Relaxed structures from a DFT study of the Σ43 (556)[1-10] symmetric tilt grain boundary in bcc W

They can include metastable forms and reference structures, such as a clean host or a free molecule. Learned potentials proposed many of the starting structures, and made any amorphous part.

One form of the boundary (W74), relaxed in r2SCAN:
74
Lattice="4.4816 0 0 0 10.3902 0 0 0 25.8954" pbc="T T T"
W 2.241 9.098 0.36
W 0 5.228 0.637
W 2.241 1.371 1.032
W 0 7.884 1.39
W 2.241 4.021 1.692
W 0 0.153 2.02
W 2.241 6.71 2.409
W 0 2.808 2.738
W 2.241 9.312 3.093
W 0 5.433 3.228
W 2.241 1.683 3.793
W 0 8.141 4.29
W 2.241 4.297 4.442
W 0 0.426 4.569
W 0 5.801 5.652
W 0 3.092 5.822
W 2.241 9.689 5.777
W 2.241 7.078 6.378
W 0 0.588 7.015
W 2.241 4.394 7.149
W 0 8.294 7.406
W 2.241 1.811 7.822
W 0 5.627 8.193
W 2.241 9.489 8.498
W 0 2.992 8.831
W 2.241 6.859 9.156
W 0 0.318 9.578
W 2.241 4.193 9.863
W 0 8.051 10.19
W 2.241 1.545 10.552
W 0 5.405 10.883
W 2.241 9.264 11.233
W 0 2.743 11.582
W 2.241 6.613 11.913
W 0 0.087 12.265
W 2.241 3.943 12.606
W 0 7.823 12.938
W 2.241 1.292 13.307
W 0 5.163 13.584
W 2.241 9.019 13.98
W 0 2.506 14.338
W 2.241 6.369 14.64
W 0 10.237 14.968
W 2.241 3.68 15.356
W 0 7.582 15.686
W 2.241 1.078 16.041
W 0 4.957 16.176
W 2.241 8.707 16.741
W 0 2.249 17.238
W 2.241 6.093 17.39
W 0 9.964 17.517
W 0 4.589 18.6
W 2.241 0.701 18.724
W 0 7.299 18.77
W 2.241 3.312 19.326
W 0 9.802 19.962
W 2.241 5.996 20.096
W 0 2.096 20.353
W 2.241 8.579 20.77
W 0 4.764 21.141
W 2.241 0.901 21.446
W 0 7.398 21.779
W 2.241 3.532 22.103
W 0 10.072 22.525
W 2.241 6.197 22.811
W 0 2.339 23.138
W 2.241 8.846 23.5
W 0 4.986 23.831
W 2.241 1.126 24.181
W 0 7.647 24.53
W 2.241 3.777 24.861
W 0 10.303 25.213
W 2.241 6.447 25.553
W 0 2.567 25.886

One form of the boundary (W74), relaxed in r2SCAN:
74
Lattice="4.4816 0 0 0 10.3902 0 0 0 25.8953" pbc="T T T"
W 0 9.389 0.015
W 2.241 5.514 0.301
W 0 1.664 0.723
W 2.241 8.188 1.048
W 0 4.295 1.38
W 2.241 0.432 1.686
W 0 7.007 2.056
W 2.241 3.1 2.474
W 0 9.59 2.73
W 2.241 5.785 2.864
W 0 1.884 3.501
W 0 4.495 4.102
W 2.241 8.287 4.056
W 2.241 0.606 4.226
W 2.241 5.62 5.31
W 0 9.491 5.437
W 2.241 2.946 5.589
W 0 6.878 6.086
W 2.241 0.237 6.651
W 0 4.116 6.785
W 2.241 8.003 7.141
W 0 1.514 7.47
W 2.241 5.348 7.858
W 0 9.215 8.186
W 2.241 2.688 8.488
W 0 6.565 8.846
W 2.241 0.031 9.242
W 0 3.902 9.519
W 2.241 7.761 9.889
W 0 1.251 10.221
W 2.241 5.107 10.561
W 0 8.971 10.914
W 2.241 2.451 11.244
W 0 6.32 11.593
W 2.241 10.18 11.943
W 0 3.65 12.274
W 2.241 7.534 12.637
W 0 1.001 12.963
W 2.241 4.876 13.249
W 0 8.726 13.671
W 2.241 2.202 13.995
W 0 6.095 14.328
W 2.241 9.958 14.633
W 0 3.383 15.004
W 2.241 7.29 15.421
W 0 0.801 15.678
W 2.241 4.606 15.812
W 0 8.506 16.449
W 2.241 2.103 17.004
W 0 5.896 17.05
W 2.241 9.784 17.174
W 2.241 4.77 18.257
W 0 0.899 18.384
W 2.241 7.444 18.537
W 0 3.513 19.033
W 2.241 10.153 19.598
W 0 6.274 19.733
W 2.241 2.388 20.088
W 0 8.876 20.418
W 2.241 5.042 20.806
W 0 1.175 21.134
W 2.241 7.702 21.436
W 0 3.825 21.794
W 2.241 10.359 22.19
W 0 6.488 22.467
W 2.241 2.629 22.836
W 0 9.139 23.168
W 2.241 5.283 23.509
W 0 1.419 23.861
W 2.241 7.939 24.192
W 0 4.07 24.541
W 2.241 0.21 24.891
W 0 6.741 25.222
W 2.241 2.857 25.584

One form of the boundary (W74), relaxed in r2SCAN:
74
Lattice="4.4816 0 0 0 10.3902 0 0 0 25.8571" pbc="T T T"
W 2.241 5.379 0.374
W 0 1.545 0.692
W 2.241 8.035 1.034
W 0 4.15 1.414
W 2.241 0.274 1.522
W 0 6.877 2.081
W 2.241 3.002 2.579
W 0 9.543 2.76
W 2.241 5.672 3.039
W 2.241 8.35 3.843
W 2.241 0.679 3.958
W 0 4.479 4.065
W 0 1.919 4.693
W 0 7.114 4.839
W 0 9.674 5.468
W 2.241 5.874 5.574
W 2.241 3.155 5.69
W 2.241 0.477 6.494
W 0 4.348 6.773
W 2.241 8.197 6.953
W 0 1.682 7.451
W 2.241 5.469 8.011
W 0 9.345 8.118
W 2.241 2.84 8.498
W 0 6.74 8.841
W 2.241 0.184 9.158
W 0 4.046 9.549
W 2.241 7.917 9.841
W 0 1.388 10.19
W 2.241 5.259 10.6
W 0 9.118 10.879
W 2.241 2.598 11.23
W 0 6.468 11.582
W 2.241 10.327 11.861
W 0 3.807 12.271
W 2.241 7.669 12.62
W 0 1.149 12.912
W 2.241 5.011 13.303
W 0 8.845 13.62
W 2.241 2.356 13.963
W 0 6.24 14.343
W 2.241 10.116 14.45
W 0 3.513 15.01
W 2.241 7.389 15.508
W 0 0.847 15.688
W 2.241 4.718 15.967
W 2.241 2.04 16.771
W 2.241 9.711 16.887
W 0 5.912 16.993
W 0 8.471 17.622
W 0 3.276 17.768
W 0 0.716 18.396
W 2.241 4.516 18.503
W 2.241 7.235 18.618
W 2.241 9.914 19.422
W 0 6.042 19.701
W 2.241 2.194 19.882
W 0 8.708 20.38
W 2.241 4.921 20.939
W 0 1.045 21.047
W 2.241 7.551 21.427
W 0 3.65 21.769
W 2.241 10.206 22.087
W 0 6.344 22.477
W 2.241 2.473 22.77
W 0 9.002 23.119
W 2.241 5.132 23.528
W 0 1.273 23.807
W 2.241 7.793 24.159
W 0 3.922 24.511
W 2.241 0.064 24.79
W 0 6.583 25.199
W 2.241 2.722 25.548
W 0 9.242 25.841

One form of the boundary (W148), relaxed in r2SCAN:
148
Lattice="8.9633 0 0 4.4816 10.3902 0 0 0 25.9144" pbc="T T T"
W 2.241 3.859 0.233
W 6.722 3.862 0.251
W 4.484 0 0.586
W 8.961 0 0.586
W 6.722 6.532 0.939
W 11.204 6.528 0.921
W 4.481 2.654 1.272
W 8.964 2.654 1.272
W 6.722 9.184 1.615
W 11.204 9.176 1.621
W 4.473 5.313 1.936
W 8.972 5.313 1.936
W 2.241 1.458 2.303
W 6.722 1.46 2.299
W 4.484 7.967 2.654
W 8.961 7.967 2.654
W 2.241 4.106 2.982
W 6.722 4.107 2.98
W 4.483 0.228 3.284
W 8.962 0.228 3.284
W 6.722 6.778 3.66
W 11.204 6.785 3.682
W 4.479 2.893 4.018
W 8.966 2.893 4.018
W 6.722 9.393 4.345
W 11.204 9.414 4.341
W 4.491 5.545 4.59
W 8.954 5.545 4.59
W 6.722 1.733 5.041
W 2.241 1.73 5.061
W 4.535 8.183 5.496
W 8.909 8.183 5.496
W 2.241 4.331 5.703
W 6.722 4.325 5.714
W 4.491 0.479 5.839
W 8.954 0.479 5.839
W 11.204 7.037 6.44
W 4.482 3.036 7.065
W 8.963 3.036 7.065
W 4.482 5.713 7.065
W 8.963 5.713 7.065
W 6.722 9.652 7.061
W 11.204 9.652 7.069
W 6.722 7.037 7.69
W 4.472 0.479 8.291
W 8.973 0.479 8.291
W 2.241 4.325 8.416
W 6.722 4.331 8.426
W 4.428 8.183 8.633
W 9.017 8.183 8.633
W 2.241 1.733 9.089
W 6.722 1.73 9.069
W 4.472 5.545 9.539
W 8.973 5.545 9.539
W 6.722 9.414 9.788
W 11.204 9.393 9.785
W 4.484 2.893 10.111
W 8.961 2.893 10.111
W 6.722 6.785 10.448
W 11.204 6.778 10.47
W 4.48 0.228 10.846
W 8.965 0.228 10.846
W 2.241 4.107 11.15
W 6.722 4.106 11.147
W 4.479 7.967 11.476
W 8.965 7.967 11.476
W 2.241 1.46 11.83
W 6.722 1.458 11.827
W 4.49 5.313 12.193
W 8.954 5.313 12.193
W 6.722 9.176 12.509
W 11.204 9.184 12.514
W 4.482 2.654 12.858
W 8.963 2.654 12.858
W 6.722 6.528 13.208
W 11.204 6.532 13.191
W 0.003 0 13.543
W 4.479 0 13.543
W 2.241 3.862 13.879
W 6.722 3.859 13.896
W 4.481 7.737 14.229
W 8.964 7.737 14.229
W 2.241 1.215 14.578
W 6.722 1.206 14.572
W 4.473 5.077 14.893
W 8.972 5.077 14.893
W 6.722 8.93 15.256
W 11.204 8.932 15.26
W 4.484 2.423 15.611
W 8.961 2.423 15.611
W 6.722 6.283 15.937
W 11.204 6.284 15.939
W 4.483 10.162 16.241
W 8.962 10.162 16.241
W 2.241 3.605 16.639
W 6.722 3.612 16.617
W 4.479 7.497 16.975
W 8.966 7.497 16.975
W 2.241 0.976 17.298
W 6.722 0.997 17.302
W 4.491 4.845 17.548
W 8.954 4.845 17.548
W 6.722 8.658 17.998
W 11.204 8.66 18.018
W 4.535 2.207 18.454
W 8.909 2.207 18.454
W 6.722 6.065 18.671
W 11.204 6.059 18.66
W 4.491 9.911 18.796
W 8.954 9.911 18.796
W 2.241 3.353 19.397
W 2.241 0.738 20.026
W 6.722 0.738 20.018
W 4.482 4.677 20.022
W 8.963 4.677 20.022
W 4.482 7.354 20.022
W 8.963 7.354 20.022
W 6.722 3.353 20.647
W 4.472 9.911 21.248
W 8.973 9.911 21.248
W 6.722 6.059 21.384
W 11.204 6.065 21.373
W 4.428 2.207 21.59
W 9.017 2.207 21.59
W 6.722 8.66 22.026
W 11.204 8.658 22.046
W 4.472 4.845 22.496
W 8.973 4.845 22.496
W 2.241 0.997 22.742
W 6.722 0.976 22.746
W 4.484 7.497 23.069
W 8.961 7.497 23.069
W 2.241 3.612 23.427
W 6.722 3.605 23.405
W 4.48 10.162 23.803
W 8.965 10.162 23.803
W 6.722 6.284 24.105
W 11.204 6.283 24.107
W 4.479 2.423 24.433
W 8.965 2.423 24.433
W 6.722 8.932 24.784
W 11.204 8.93 24.788
W 4.49 5.077 25.151
W 8.954 5.077 25.151
W 2.241 1.206 25.472
W 6.722 1.215 25.466
W 4.482 7.737 25.815
W 8.963 7.737 25.815

One form of the boundary (W76), relaxed in r2SCAN:
76
Lattice="4.4816 0 0 0 10.3902 0 0 0 26.5779" pbc="T T T"
W 2.241 8.998 0.314
W 0 5.155 0.622
W 2.241 1.266 0.88
W 0 7.798 1.372
W 2.241 3.948 1.661
W 0 0.049 1.966
W 2.241 6.619 2.394
W 0 2.78 2.661
W 2.241 9.186 3.108
W 0 5.395 3.287
W 2.241 1.477 3.398
W 0 8.153 4.34
W 2.241 4.419 4.527
W 0 0.424 4.61
W 2.241 2.068 5.74
W 0 5.85 5.785
W 2.241 9.744 5.913
W 0 3.288 6.442
W 2.241 7.151 6.58
W 0 0.671 7.221
W 2.241 4.534 7.44
W 0 8.39 7.603
W 2.241 1.853 8.246
W 0 5.735 8.428
W 2.241 9.559 8.746
W 0 3.09 9.18
W 2.241 6.956 9.402
W 0 0.396 9.844
W 2.241 4.3 10.172
W 0 8.138 10.447
W 2.241 1.629 10.888
W 0 5.502 11.172
W 2.241 9.345 11.486
W 0 2.837 11.904
W 2.241 6.697 12.195
W 0 0.177 12.548
W 2.241 4.042 12.922
W 0 7.895 13.209
W 2.241 1.393 13.603
W 0 5.235 13.911
W 2.241 9.124 14.169
W 0 2.592 14.661
W 2.241 6.442 14.95
W 0 10.341 15.255
W 2.241 3.771 15.683
W 0 7.61 15.95
W 2.241 1.204 16.397
W 0 4.995 16.576
W 2.241 8.914 16.687
W 0 2.237 17.629
W 2.241 5.971 17.816
W 0 9.966 17.899
W 2.241 8.322 19.029
W 0 4.54 19.074
W 2.241 0.646 19.202
W 0 7.103 19.731
W 2.241 3.239 19.869
W 0 9.72 20.51
W 2.241 5.856 20.729
W 0 2.001 20.892
W 2.241 8.538 21.534
W 0 4.655 21.717
W 2.241 0.832 22.035
W 0 7.3 22.469
W 2.241 3.434 22.691
W 0 9.994 23.133
W 2.241 6.091 23.46
W 0 2.252 23.736
W 2.241 8.761 24.177
W 0 4.888 24.461
W 2.241 1.046 24.775
W 0 7.553 25.193
W 2.241 3.693 25.484
W 0 10.213 25.837
W 2.241 6.348 26.211
W 0 2.495 26.498

The cleaved cell (W74), relaxed in r2SCAN:
74
Lattice="4.4816 0 0 0 10.3902 0 0 0 38.8954" pbc="T T F"
W 0.002 5.756 7.102
W 2.243 9.607 7.416
W 0.002 3.078 7.657
W 2.243 6.947 7.928
W 0.002 0.438 8.263
W 2.243 4.287 8.521
W 0.002 8.189 8.754
W 2.243 1.681 9.091
W 0.002 5.524 9.564
W 2.243 9.382 9.896
W 0.002 2.868 10.215
W 2.243 6.732 10.561
W 0.002 0.201 10.891
W 2.243 4.058 11.249
W 0.002 7.938 11.598
W 2.243 1.416 11.934
W 0.002 5.273 12.294
W 2.243 9.138 12.633
W 0.002 2.606 12.977
W 2.243 6.481 13.319
W 0.002 10.351 13.652
W 2.243 3.805 14.006
W 0.002 7.698 14.343
W 2.243 1.164 14.688
W 0.002 5.029 14.976
W 2.243 8.894 15.367
W 0.002 2.376 15.731
W 2.243 6.246 16.029
W 0.002 10.122 16.349
W 2.243 3.55 16.739
W 0.002 7.452 17.064
W 2.243 0.949 17.412
W 0.002 4.822 17.562
W 2.243 8.618 18.118
W 0.002 2.173 18.753
W 2.243 6.009 18.795
W 0.002 9.845 18.894
W 0.002 4.634 20.004
W 2.243 0.793 20.1
W 0.002 7.355 20.133
W 2.243 3.401 20.772
W 0.002 9.982 21.338
W 2.243 6.115 21.487
W 0.002 2.228 21.827
W 2.243 8.714 22.159
W 0.002 4.897 22.547
W 2.243 1.022 22.864
W 0.002 7.538 23.166
W 2.243 3.667 23.528
W 0.002 10.192 23.92
W 2.243 6.326 24.209
W 0.002 2.471 24.55
W 2.243 8.967 24.891
W 0.002 5.121 25.243
W 2.243 1.253 25.575
W 0.002 7.767 25.919
W 2.243 3.909 26.262
W 0.002 0.044 26.602
W 2.243 6.576 26.961
W 0.002 2.708 27.297
W 2.243 9.218 27.646
W 0.002 5.361 28.005
W 2.243 1.502 28.334
W 0.002 8.027 28.681
W 2.243 4.151 28.999
W 0.002 0.294 29.332
W 2.243 6.84 29.805
W 0.002 2.958 30.142
W 2.243 9.446 30.374
W 0.002 5.597 30.632
W 2.243 1.716 30.967
W 0.002 8.237 31.238
W 2.243 4.376 31.479
W 0.002 0.525 31.794

The cleaved cell (W74, net moment 0.5 μB), relaxed in r2SCAN with forces of up to 0.11 eV/Å left:
74
Lattice="4.4816 0 0 0 10.3902 0 0 0 38.8954" pbc="T T F"
W 0.002 5.71 6.677
W 0.002 3.066 7.264
W 2.243 6.904 7.521
W 0.002 0.424 7.875
W 2.243 4.279 8.102
W 0.002 8.169 8.453
W 2.243 1.627 8.717
W 0.002 5.511 9.142
W 2.243 9.377 9.34
W 0.002 2.859 9.794
W 2.243 6.712 10.123
W 0.002 0.202 10.438
W 2.243 4.047 10.817
W 0.002 7.934 11.135
W 2.243 1.387 11.481
W 0.002 5.261 11.867
W 2.243 9.128 12.157
W 0.002 2.594 12.551
W 2.243 6.468 12.87
W 0.002 10.333 13.204
W 2.243 3.786 13.562
W 0.002 7.692 13.896
W 2.243 1.137 14.239
W 0.002 5.017 14.538
W 2.243 8.872 14.921
W 0.002 2.357 15.291
W 2.243 6.227 15.584
W 0.002 10.107 15.899
W 2.243 3.527 16.296
W 0.002 7.433 16.618
W 2.243 0.927 16.96
W 0.002 4.803 17.118
W 2.243 8.604 17.664
W 0.002 2.157 18.333
W 2.243 5.999 18.351
W 0.002 9.827 18.439
W 0.002 4.642 19.562
W 2.243 0.812 19.66
W 0.002 7.357 19.695
W 2.243 3.417 20.334
W 0.002 10.014 20.88
W 2.243 6.13 21.041
W 0.002 2.251 21.393
W 2.243 8.732 21.695
W 0.002 4.915 22.106
W 2.243 1.039 22.418
W 0.002 7.561 22.715
W 2.243 3.69 23.089
W 0.002 10.211 23.471
W 2.243 6.348 23.762
W 0.002 2.491 24.111
W 2.243 8.989 24.441
W 0.002 5.14 24.808
W 2.243 1.283 25.133
W 0.002 7.783 25.478
W 2.243 3.93 25.827
W 0.002 0.076 26.155
W 2.243 6.585 26.517
W 0.002 2.729 26.869
W 2.243 9.242 27.142
W 0.002 5.381 27.565
W 2.243 1.531 27.898
W 0.002 8.045 28.207
W 2.243 4.175 28.591
W 0.002 0.319 28.901
W 2.243 6.834 29.313
W 0.002 2.968 29.686
W 2.243 9.469 29.812
W 0.002 5.635 30.214
W 2.243 1.747 30.598
W 0.002 8.314 30.948
W 2.243 4.414 31.08
W 0.002 0.467 31.492
W 2.243 9.505 32.218
